Relaxed crystal structures

CsNiF4 (I41/a), relaxed in r2SCAN+U:
{"group": "I4_1/a", "origin": 2, "cell": {"a": 6.055, "c": 13.392}, "sites": [["Ni", "4a", 0, 0.25, 0.125], ["Cs", "4b", 0, 0.25, 0.625], ["F", "16f", 0.1208, 0.0389, 0.2003]]}

AgNiF4 (P2/m), relaxed in r2SCAN+U:
{"group": "P2/m", "cell": {"a": 5.009, "b": 3.124, "c": 5.056, "beta": 93.27}, "sites": [["Ag", "1a", 0, 0, 0], ["Ni", "1h", 0.5, 0.5, 0.5], ["F", "2n", 0.2272, 0.5, 0.1965], ["F", "2m", 0.6847, 0, 0.3409]]}

NiCoF6 (R-3), relaxed in r2SCAN+U:
{"group": "R-3", "cell": {"a": 4.915, "c": 13.31}, "sites": [["Co", "3a", 0, 0, 0], ["Ni", "3b", 0, 0, 0.5], ["F", "18f", -0.0135, 0.3574, 0.253]]}

NiRhF8 (P-1), relaxed in r2SCAN+U:
{"group": "P-1", "cell": {"a": 5.409, "b": 4.845, "c": 5.255, "alpha": 90.27, "beta": 117.33, "gamma": 88.07}, "sites": [["Rh", "1a", 0, 0, 0], ["Ni", "1g", 0, 0.5, 0.5], ["F", "2i", -0.1243, 0.3218, 0.1292], ["F", "2i", 0.1242, -0.1817, 0.364], ["F", "2i", 0.3398, 0.1414, 0.1223], ["F", "2i", 0.3295, 0.3417, 0.6251]]}

NiSbF8 (C2/m), relaxed in r2SCAN+U:
{"group": "C2/m", "cell": {"a": 9.746, "b": 5.545, "c": 4.715, "beta": 91.85}, "sites": [["Ni", "2a", 0, 0, 0], ["Sb", "2d", 0, 0.5, 0.5], ["F", "4i", 0.1482, 0, 0.2157], ["F", "4i", 0.3392, 0, 0.6947], ["F", "8j", 0.0752, 0.2563, 0.7558]]}

NiAuF6 (P-1), relaxed in r2SCAN+U:
{"group": "P-1", "cell": {"a": 5.39, "b": 5.579, "c": 5.452, "alpha": 53.38, "beta": 54.33, "gamma": 54.85}, "sites": [["Au", "1a", 0, 0, 0], ["Ni", "1h", 0.5, 0.5, 0.5], ["F", "2i", 0.2644, -0.415, -0.1129], ["F", "2i", -0.0896, 0.2428, -0.4022], ["F", "2i", -0.396, -0.1005, 0.2478]]}

AgNiF6 (P-1), relaxed in r2SCAN+U:
{"group": "P-1", "cell": {"a": 5.37, "b": 5.492, "c": 5.371, "alpha": 53.9, "beta": 54.93, "gamma": 55.1}, "sites": [["Ag", "1a", 0, 0, 0], ["Ni", "1h", 0.5, 0.5, 0.5], ["F", "2i", 0.2635, -0.409, -0.1184], ["F", "2i", -0.1037, 0.2486, -0.3984], ["F", "2i", -0.3956, -0.113, 0.2557]]}
